Relaxed structures from a DFT study of these cases:
- bis(cyclopentadienyl)cobalt adsorbed on bare Co(0001)
- the reaction CoCp2 → Co(C5H5)* + C5H5* (CoCp2 = bis(cyclopentadienyl)cobalt) on bare Co(0001)
- the reaction CoCp2 → C10H9Co* + H* (by C-H scission; CoCp2 = bis(cyclopentadienyl)cobalt) on bare Co(0001)

They can include metastable forms and reference structures, such as a clean host or a free molecule. Learned potentials proposed many of the starting structures, and made any amorphous part.

A slab (C10Co65H10, net moment 113.8 μB), relaxed in r2SCAN+rVV10 with the first 32 atoms held:
85
Lattice="9.8533 0 0 -4.9267 8.5332 0 0 0 27.5" pbc="T T F"
Co 0 1.422 6
Co 2.463 1.422 6
Co 4.927 1.422 6
Co 7.39 1.422 6
Co -1.232 3.556 6
Co 1.232 3.556 6
Co 3.695 3.556 6
Co 6.158 3.556 6
Co -2.463 5.689 6
Co 0 5.689 6
Co 2.463 5.689 6
Co 4.927 5.689 6
Co -3.695 7.822 6
Co -1.232 7.822 6
Co 1.232 7.822 6
Co 3.695 7.822 6
Co 1.232 0.711 8.001
Co 3.695 0.711 8.001
Co 6.158 0.711 8.001
Co 8.622 0.711 8.001
Co 0 2.844 8.001
Co 2.463 2.844 8.001
Co 4.927 2.844 8.001
Co 7.39 2.844 8.001
Co -1.232 4.978 8.001
Co 1.232 4.978 8.001
Co 3.695 4.978 8.001
Co 6.158 4.978 8.001
Co -2.463 7.111 8.001
Co 0 7.111 8.001
Co 2.463 7.111 8.001
Co 4.927 7.111 8.001
Co 7.386 1.428 10.047
Co -1.239 3.554 10.047
Co 1.228 3.558 10.048
Co 3.691 3.559 10.048
Co 0.013 1.415 10.071
Co 2.457 1.407 10.111
Co 4.906 1.415 10.069
Co 6.158 3.555 10.05
Co -2.467 5.712 10.073
Co 0 5.692 10.054
Co 2.461 5.689 10.058
Co 4.921 5.69 10.051
Co -3.687 7.829 10.112
Co -1.239 7.825 10.108
Co 1.227 7.822 10.055
Co 3.693 7.823 10.051
Co 6.172 0.722 11.964
Co 8.604 0.72 11.965
Co 7.385 2.848 11.992
Co -0.009 2.851 11.967
Co 2.458 2.865 11.964
Co 4.927 2.852 11.968
Co -1.23 4.957 11.96
Co 1.23 4.978 11.977
Co 3.694 4.98 11.98
Co 6.151 4.966 11.964
Co 0.022 7.102 11.995
Co 2.461 7.113 11.975
Co 4.9 7.108 11.979
Co 1.198 0.726 12.109
Co 3.715 0.717 12.082
Co -2.458 7.085 12.097
C -1.328 7.909 14.121
C 3.288 0.787 14.338
C 1.845 0.939 14.326
C -2.582 7.182 14.3
H -0.351 7.473 14.313
C -3.668 8.148 14.252
H 5.147 7.913 14.447
H 4.003 1.577 14.506
H 1.315 1.853 14.545
H -2.686 6.12 14.464
Co -2.399 8.351 15.95
H -2.497 6.015 17.541
H -0.213 7.442 17.535
C 3.362 0.686 17.64
H 4.05 1.517 17.62
C -2.42 7.09 17.599
C -1.213 7.842 17.6
C 1.937 0.784 17.709
H 1.367 1.7 17.741
H 5.29 7.735 17.695
C -3.518 8.002 17.683

A slab (C10Co65H10, net moment 114.4 μB), relaxed in r2SCAN+rVV10 with the first 32 atoms held:
85
Lattice="9.8533 0 0 -4.9267 8.5332 0 0 0 27.5" pbc="T T F"
Co 0 1.422 6
Co 2.463 1.422 6
Co 4.927 1.422 6
Co 7.39 1.422 6
Co -1.232 3.556 6
Co 1.232 3.556 6
Co 3.695 3.556 6
Co 6.158 3.556 6
Co -2.463 5.689 6
Co 0 5.689 6
Co 2.463 5.689 6
Co 4.927 5.689 6
Co -3.695 7.822 6
Co -1.232 7.822 6
Co 1.232 7.822 6
Co 3.695 7.822 6
Co 1.232 0.711 8.001
Co 3.695 0.711 8.001
Co 6.158 0.711 8.001
Co 8.622 0.711 8.001
Co 0 2.844 8.001
Co 2.463 2.844 8.001
Co 4.927 2.844 8.001
Co 7.39 2.844 8.001
Co -1.232 4.978 8.001
Co 1.232 4.978 8.001
Co 3.695 4.978 8.001
Co 6.158 4.978 8.001
Co -2.463 7.111 8.001
Co 0 7.111 8.001
Co 2.463 7.111 8.001
Co 4.927 7.111 8.001
Co 2.449 1.422 10.038
Co 4.943 1.42 10.049
Co 1.221 3.549 10.038
Co -1.236 3.551 10.043
Co 3.692 3.558 10.045
Co -2.48 5.682 10.035
Co 2.467 5.71 10.05
Co -3.704 7.826 10.043
Co -0.018 1.416 10.124
Co 7.395 1.403 10.121
Co 6.157 3.55 10.055
Co -0.006 5.705 10.053
Co 4.918 5.696 10.056
Co -1.223 7.814 10.052
Co 1.223 7.82 10.101
Co 3.678 7.843 10.121
Co 3.686 0.733 11.916
Co -1.254 4.991 11.942
Co 1.245 4.963 11.918
Co -2.466 7.087 11.939
Co 1.264 0.657 12.012
Co 2.468 2.85 11.953
Co 4.924 2.839 11.967
Co 7.372 2.846 11.983
Co -0.033 2.903 12.013
Co 3.687 4.982 11.968
Co 6.15 4.974 11.972
Co 4.917 7.098 11.982
Co 6.165 0.71 12.073
Co -0.025 7.1 12.063
Co 2.464 7.12 12.072
Co 8.641 0.725 12.294
H -0.449 6.859 13.585
C 0.163 0.67 13.816
H 1.299 0.753 13.813
C -0.568 1.94 13.818
H 0.073 2.88 13.816
C 0.584 7.454 13.934
Co 7.39 0.004 14.548
H 4.615 0.925 14.453
H 1.869 5.674 14.45
C 5.275 0.116 14.735
C 1.5 6.651 14.734
C 8.296 1.842 14.913
C 4.508 8.396 14.911
H 7.684 2.678 15.225
H 4.923 7.445 15.221
C 8.684 0.747 15.75
C 1.717 7.283 15.977
C 1.004 8.519 15.978
H 8.447 0.61 16.797
H 5.909 0.71 16.78
H 2.333 6.9 16.778

A slab (C10Co65H10, net moment 114.9 μB), relaxed in r2SCAN+rVV10 with the first 32 atoms held:
85
Lattice="9.8533 0 0 -4.9267 8.5332 0 0 0 27.5" pbc="T T F"
Co 0 1.422 6
Co 2.463 1.422 6
Co 4.927 1.422 6
Co 7.39 1.422 6
Co -1.232 3.556 6
Co 1.232 3.556 6
Co 3.695 3.556 6
Co 6.158 3.556 6
Co -2.463 5.689 6
Co 0 5.689 6
Co 2.463 5.689 6
Co 4.927 5.689 6
Co -3.695 7.822 6
Co -1.232 7.822 6
Co 1.232 7.822 6
Co 3.695 7.822 6
Co 1.232 0.711 8.001
Co 3.695 0.711 8.001
Co 6.158 0.711 8.001
Co 8.622 0.711 8.001
Co 0 2.844 8.001
Co 2.463 2.844 8.001
Co 4.927 2.844 8.001
Co 7.39 2.844 8.001
Co -1.232 4.978 8.001
Co 1.232 4.978 8.001
Co 3.695 4.978 8.001
Co 6.158 4.978 8.001
Co -2.463 7.111 8.001
Co 0 7.111 8.001
Co 2.463 7.111 8.001
Co 4.927 7.111 8.001
Co -2.464 5.685 10.049
Co 2.458 5.686 10.049
Co -3.7 7.825 10.047
Co 3.695 7.825 10.047
Co -0.003 1.43 10.053
Co 2.476 1.417 10.07
Co 4.924 1.419 10.101
Co 7.371 1.417 10.071
Co -1.232 3.556 10.06
Co 1.226 3.556 10.06
Co 3.692 3.557 10.052
Co 6.156 3.557 10.053
Co -0.003 5.703 10.071
Co 4.924 5.692 10.062
Co -1.231 7.829 10.089
Co 1.225 7.829 10.09
Co 1.222 0.714 11.966
Co 8.628 0.714 11.967
Co -0.003 2.847 11.995
Co 2.456 2.849 11.972
Co 7.394 2.848 11.974
Co 4.925 2.888 11.974
Co -1.234 4.976 11.986
Co 1.231 4.976 11.985
Co 3.692 4.982 11.981
Co 6.158 4.981 11.983
Co -2.502 7.086 11.954
Co -0.002 7.105 12.048
Co 2.499 7.088 11.953
Co 4.925 7.115 11.986
Co 3.686 0.714 12.071
Co 6.162 0.715 12.071
C -0.008 8.417 13.784
H -0.004 7.295 13.897
H 2.741 0.206 14.413
H 7.089 0.236 14.422
C 3.753 0.586 14.389
C 6.072 0.599 14.4
C 4.193 1.803 15.006
C 5.614 1.813 15.009
H 3.547 2.574 15.397
H 6.248 2.594 15.401
Co 4.911 0.242 16.049
H 1.251 6.301 16.473
H -1.433 6.394 16.527
C 0.651 7.049 16.968
C -0.763 7.099 16.997
C 1.145 8.213 17.644
C -1.149 8.291 17.692
H 2.184 8.478 17.763
H 2.765 0.092 17.854
C 4.958 0.424 18.123
H 5.001 1.361 18.655

A slab (C10Co65H10, net moment 116.7 μB), relaxed in r2SCAN+rVV10 with the first 32 atoms held:
85
Lattice="9.8533 0 0 -4.9267 8.5332 0 0 0 27.5" pbc="T T F"
Co 0 1.422 6
Co 2.463 1.422 6
Co 4.927 1.422 6
Co 7.39 1.422 6
Co -1.232 3.556 6
Co 1.232 3.556 6
Co 3.695 3.556 6
Co 6.158 3.556 6
Co -2.463 5.689 6
Co 0 5.689 6
Co 2.463 5.689 6
Co 4.927 5.689 6
Co -3.695 7.822 6
Co -1.232 7.822 6
Co 1.232 7.822 6
Co 3.695 7.822 6
Co 1.232 0.711 8.001
Co 3.695 0.711 8.001
Co 6.158 0.711 8.001
Co 8.622 0.711 8.001
Co 0 2.844 8.001
Co 2.463 2.844 8.001
Co 4.927 2.844 8.001
Co 7.39 2.844 8.001
Co -1.232 4.978 8.001
Co 1.232 4.978 8.001
Co 3.695 4.978 8.001
Co 6.158 4.978 8.001
Co -2.463 7.111 8.001
Co 0 7.111 8.001
Co 2.463 7.111 8.001
Co 4.927 7.111 8.001
Co -0.007 1.418 10.046
Co 2.453 1.427 10.04
Co -1.234 3.563 10.044
Co 2.457 5.703 10.047
Co 4.928 5.694 10.031
Co 4.937 1.417 10.066
Co 7.373 1.414 10.073
Co 3.693 3.543 10.057
Co 1.24 3.561 10.058
Co 6.154 3.554 10.056
Co -2.467 5.687 10.055
Co -0.002 5.714 10.115
Co -3.685 7.819 10.055
Co -1.208 7.808 10.104
Co 1.213 7.825 10.125
Co 3.682 7.822 10.056
Co 3.714 4.979 11.914
Co 1.219 0.694 11.969
Co 3.666 0.72 11.974
Co 8.622 0.729 11.972
Co -0.02 2.839 11.951
Co 2.48 2.811 12.002
Co 4.949 2.827 11.992
Co 7.388 2.844 11.976
Co -1.279 4.977 11.986
Co 1.25 4.961 11.983
Co 6.144 4.983 11.963
Co -2.477 7.121 12.012
Co 2.482 7.136 12.014
Co 4.925 7.111 11.958
Co 6.144 0.71 12.091
Co -0.027 7.089 12.343
H 2.273 3.181 13.761
H 1.299 4.969 13.789
C 0.809 5.977 13.845
C 1.542 7.203 14.075
H 2.639 7.22 14.112
Co 4.088 0.671 14.252
C 2.871 2.476 14.371
C -0.5 6.149 14.382
H -1.23 5.353 14.48
H 4.839 3.543 14.554
C 4.15 2.802 14.938
C 0.744 8.033 14.975
H 1.261 1.088 15.069
C 2.246 1.506 15.218
C -0.508 7.357 15.172
H 6.151 0.155 15.687
H -1.14 7.43 16.041
C 4.299 2.038 16.104
C 3.124 1.257 16.282
H 5.163 2.036 16.75
H 2.95 0.565 17.093

A slab (C10Co65H10, net moment 114.9 μB), relaxed in r2SCAN+rVV10 with the first 32 atoms held:
85
Lattice="9.8533 0 0 -4.9267 8.5332 0 0 0 27.5" pbc="T T F"
Co 0 1.422 6
Co 2.463 1.422 6
Co 4.927 1.422 6
Co 7.39 1.422 6
Co -1.232 3.556 6
Co 1.232 3.556 6
Co 3.695 3.556 6
Co 6.158 3.556 6
Co -2.463 5.689 6
Co 0 5.689 6
Co 2.463 5.689 6
Co 4.927 5.689 6
Co -3.695 7.822 6
Co -1.232 7.822 6
Co 1.232 7.822 6
Co 3.695 7.822 6
Co 1.232 0.711 8.001
Co 3.695 0.711 8.001
Co 6.158 0.711 8.001
Co 8.622 0.711 8.001
Co 0 2.844 8.001
Co 2.463 2.844 8.001
Co 4.927 2.844 8.001
Co 7.39 2.844 8.001
Co -1.232 4.978 8.001
Co 1.232 4.978 8.001
Co 3.695 4.978 8.001
Co 6.158 4.978 8.001
Co -2.463 7.111 8.001
Co 0 7.111 8.001
Co 2.463 7.111 8.001
Co 4.927 7.111 8.001
Co -0.005 1.419 10.049
Co 4.926 1.419 10.049
Co 1.232 3.558 10.047
Co 3.689 3.558 10.046
Co 2.461 1.425 10.062
Co 7.387 1.436 10.071
Co -1.238 3.562 10.09
Co 6.159 3.562 10.089
Co -2.466 5.686 10.101
Co -0.019 5.683 10.071
Co 2.46 5.696 10.054
Co 4.94 5.684 10.071
Co -3.698 7.824 10.053
Co -1.234 7.824 10.053
Co 1.231 7.823 10.06
Co 3.689 7.823 10.06
Co 1.228 0.715 11.981
Co 3.695 0.715 11.982
Co 6.156 0.709 11.986
Co 8.621 0.709 11.985
Co 0.035 2.821 11.954
Co 2.462 2.848 11.986
Co 4.888 2.82 11.953
Co 7.388 2.838 12.048
Co 1.237 4.98 11.967
Co 3.685 4.981 11.965
Co 0.004 7.115 11.974
Co 2.461 7.114 11.996
Co 4.919 7.116 11.972
Co -2.464 7.154 11.975
Co -1.228 4.981 12.069
Co 6.149 4.981 12.071
C 7.373 4.151 13.785
H 7.375 3.029 13.901
H -0.312 4.502 14.431
H 5.193 4.479 14.406
C -1.329 4.866 14.404
C 6.205 4.859 14.381
C -3.208 6.08 14.992
C -1.787 6.086 15
H -3.853 6.856 15.373
H -1.153 6.866 15.393
Co -2.498 4.527 16.05
H 6.032 2.09 16.517
H -1.136 2.119 16.552
C 6.653 2.831 16.998
C 8.068 2.847 17.015
C -1.366 4.039 17.692
C 6.193 4.015 17.66
H 5.161 4.308 17.781
H -0.344 4.351 17.841
C -2.526 4.739 18.121
H -2.543 5.685 18.639

A slab (C10Co65H10, net moment 116.7 μB), relaxed in r2SCAN+rVV10 with the first 32 atoms held:
85
Lattice="9.8533 0 0 -4.9267 8.5332 0 0 0 27.5" pbc="T T F"
Co 0 1.422 6
Co 2.463 1.422 6
Co 4.927 1.422 6
Co 7.39 1.422 6
Co -1.232 3.555 6
Co 1.232 3.555 6
Co 3.695 3.555 6
Co 6.158 3.555 6
Co -2.463 5.689 6
Co 0 5.689 6
Co 2.463 5.689 6
Co 4.927 5.689 6
Co -3.695 7.822 6
Co -1.232 7.822 6
Co 1.232 7.822 6
Co 3.695 7.822 6
Co 1.232 0.711 8.001
Co 3.695 0.711 8.001
Co 6.158 0.711 8.001
Co 8.622 0.711 8.001
Co 0 2.844 8.001
Co 2.463 2.844 8.001
Co 4.927 2.844 8.001
Co 7.39 2.844 8.001
Co -1.232 4.978 8.001
Co 1.232 4.978 8.001
Co 3.695 4.978 8.001
Co 6.158 4.978 8.001
Co -2.463 7.111 8.001
Co 0 7.111 8.001
Co 2.463 7.111 8.001
Co 4.927 7.111 8.001
Co 2.453 1.417 10.044
Co 4.928 1.417 10.042
Co 3.691 3.553 10.046
Co 2.461 5.69 10.04
Co 4.919 5.688 10.038
Co 1.226 7.829 10.048
Co -0.017 1.43 10.118
Co 7.401 1.429 10.124
Co -1.236 3.549 10.08
Co 1.213 3.546 10.058
Co 6.17 3.544 10.057
Co -2.462 5.686 10.051
Co -0.01 5.686 10.05
Co -3.699 7.829 10.051
Co -1.236 7.821 10.106
Co 3.69 7.843 10.064
Co 6.127 4.98 11.949
Co 1.251 0.68 12.005
Co 6.131 0.685 12.002
Co 3.692 0.766 12.015
Co 2.466 2.856 11.954
Co 4.919 2.856 11.954
Co -1.238 5.016 12.01
Co 1.255 4.983 11.951
Co 3.69 4.973 11.982
Co -2.513 7.082 12.031
Co 0.041 7.082 12.03
Co 2.471 7.093 11.957
Co 4.911 7.087 11.954
Co 8.622 0.66 12.122
Co 0.023 2.869 12.064
Co 7.362 2.868 12.073
Co -1.239 7.847 13.779
C -1.238 3.411 13.975
C -0.433 1.228 14.121
C 7.989 1.169 14.138
C 7.474 2.528 14.09
C -0.029 2.622 14.083
H -1.279 4.469 14.229
H 7.42 0.325 14.506
H 0.213 0.425 14.454
H 6.531 2.834 14.523
H 0.895 2.999 14.502
H 5.035 1.324 15.439
C 2.989 0.454 15.531
C 4.407 0.452 15.524
H 2.362 1.328 15.452
C -0.079 7.639 15.648
C -1.23 6.815 15.736
H -3.404 7.301 15.709
H 0.944 7.298 15.683
C -2.381 7.641 15.661
H -1.23 5.744 15.865

A slab (C10Co65H10, net moment 116.7 μB), relaxed in r2SCAN+rVV10 with the first 32 atoms held:
85
Lattice="9.8533 0 0 -4.9267 8.5332 0 0 0 27.5" pbc="T T F"
Co 0 1.422 6
Co 2.463 1.422 6
Co 4.927 1.422 6
Co 7.39 1.422 6
Co -1.232 3.556 6
Co 1.232 3.556 6
Co 3.695 3.556 6
Co 6.158 3.556 6
Co -2.463 5.689 6
Co 0 5.689 6
Co 2.463 5.689 6
Co 4.927 5.689 6
Co -3.695 7.822 6
Co -1.232 7.822 6
Co 1.232 7.822 6
Co 3.695 7.822 6
Co 1.232 0.711 8.001
Co 3.695 0.711 8.001
Co 6.158 0.711 8.001
Co 8.622 0.711 8.001
Co 0 2.844 8.001
Co 2.463 2.844 8.001
Co 4.927 2.844 8.001
Co 7.39 2.844 8.001
Co -1.232 4.978 8.001
Co 1.232 4.978 8.001
Co 3.695 4.978 8.001
Co 6.158 4.978 8.001
Co -2.463 7.111 8.001
Co 0 7.111 8.001
Co 2.463 7.111 8.001
Co 4.927 7.111 8.001
Co 3.691 3.562 10.038
Co -2.459 5.69 10.042
Co -0.009 5.69 10.048
Co 2.461 5.69 10.04
Co 4.927 5.694 10.045
Co -3.696 7.833 10.043
Co -0.015 1.434 10.119
Co 2.456 1.422 10.05
Co 4.929 1.422 10.052
Co 7.393 1.429 10.081
Co -1.233 3.542 10.124
Co 1.211 3.55 10.063
Co 6.174 3.551 10.057
Co -1.233 7.827 10.106
Co 1.229 7.832 10.051
Co 3.693 7.844 10.058
Co 4.908 2.871 11.948
Co 1.267 0.709 12.003
Co 6.122 0.697 12.011
Co 3.695 0.767 12.032
Co 2.476 2.87 11.954
Co -1.221 5.014 12.003
Co 1.252 4.981 11.957
Co 3.696 4.984 11.981
Co 6.144 4.978 11.954
Co -2.513 7.086 12.014
Co 0.046 7.089 12.029
Co 2.471 7.089 11.951
Co 4.917 7.103 11.954
Co 8.613 0.679 12.066
Co 0.043 2.87 12.122
Co 7.354 2.857 12.072
Co -1.256 7.809 13.779
C 7.508 1.499 13.975
C 8.803 0.86 14.085
C -0.056 1.918 14.122
C 7.687 2.931 14.089
C -0.734 3.18 14.135
H 6.576 0.997 14.229
H 0.962 1.771 14.46
H 6.944 3.588 14.522
H -0.299 4.101 14.5
H 4.021 8.408 14.508
H -2.365 5.654 15.434
H -3.669 7.986 15.439
C -1.909 6.627 15.521
C -2.601 7.865 15.524
C 3.285 0.374 15.657
H 3.082 1.433 15.702
H 0.277 6.171 15.695
C -0.519 6.897 15.654
C -0.36 8.304 15.74
H 5.502 0.292 15.873

A slab (C10Co65H10, net moment 116.9 μB), relaxed in r2SCAN+rVV10 with the first 32 atoms held:
85
Lattice="9.8533 0 0 -4.9267 8.5332 0 0 0 27.5" pbc="T T F"
Co 0 1.422 6
Co 2.463 1.422 6
Co 4.927 1.422 6
Co 7.39 1.422 6
Co -1.232 3.556 6
Co 1.232 3.556 6
Co 3.695 3.556 6
Co 6.158 3.556 6
Co -2.463 5.689 6
Co 0 5.689 6
Co 2.463 5.689 6
Co 4.927 5.689 6
Co -3.695 7.822 6
Co -1.232 7.822 6
Co 1.232 7.822 6
Co 3.695 7.822 6
Co 1.232 0.711 8.001
Co 3.695 0.711 8.001
Co 6.158 0.711 8.001
Co 8.622 0.711 8.001
Co 0 2.844 8.001
Co 2.463 2.844 8.001
Co 4.927 2.844 8.001
Co 7.39 2.844 8.001
Co -1.232 4.978 8.001
Co 1.232 4.978 8.001
Co 3.695 4.978 8.001
Co 6.158 4.978 8.001
Co -2.463 7.111 8.001
Co 0 7.111 8.001
Co 2.463 7.111 8.001
Co 4.927 7.111 8.001
Co 2.443 1.42 10.034
Co -1.245 3.574 10.037
Co 6.153 3.555 10.043
Co 2.438 5.641 10.016
Co -2.465 5.683 10.03
Co 1.197 7.834 10.025
Co -0.022 1.426 10.097
Co 4.932 1.436 10.053
Co 7.403 1.404 10.089
Co 1.224 3.577 10.075
Co 3.706 3.551 10.05
Co 0.014 5.702 10.14
Co 4.91 5.722 10.071
Co -3.708 7.821 10.082
Co -1.214 7.822 10.062
Co 3.73 7.862 10.054
Co 2.467 7.076 11.792
Co 3.704 0.746 11.944
Co 0 2.875 11.934
Co 6.136 4.977 11.939
Co -2.459 7.115 11.903
Co 1.236 0.744 12.009
Co 6.171 0.696 12.023
Co 7.382 2.824 11.959
Co 2.462 2.868 11.959
Co 4.935 2.852 11.986
Co -1.262 4.959 12.005
Co 3.682 4.985 11.976
Co 1.239 5.026 12.228
Co 4.9 7.096 12.176
Co -0.025 7.165 12.167
Co 8.575 0.697 12.283
H 1.363 0.772 13.823
H -1.286 4.91 13.833
C 0.386 0.21 13.886
C -0.445 5.661 13.855
Co 2.158 7.674 13.89
C -0.744 7.055 14.154
H -1.76 7.43 14.242
H -3.726 6.691 14.374
C 5.284 7.368 14.352
C 9.099 0.879 14.476
H -0.849 1.952 14.572
C 0.774 5.32 14.552
H 1.129 4.312 14.72
C 0.3 7.54 15.024
C 4.167 7.226 15.209
C 1.176 6.46 15.315
C 3.503 8.468 15.322
H 0.237 8.473 15.568
H 3.946 6.326 15.762
H 7.7 0.199 16.077
H 1.862 6.416 16.147
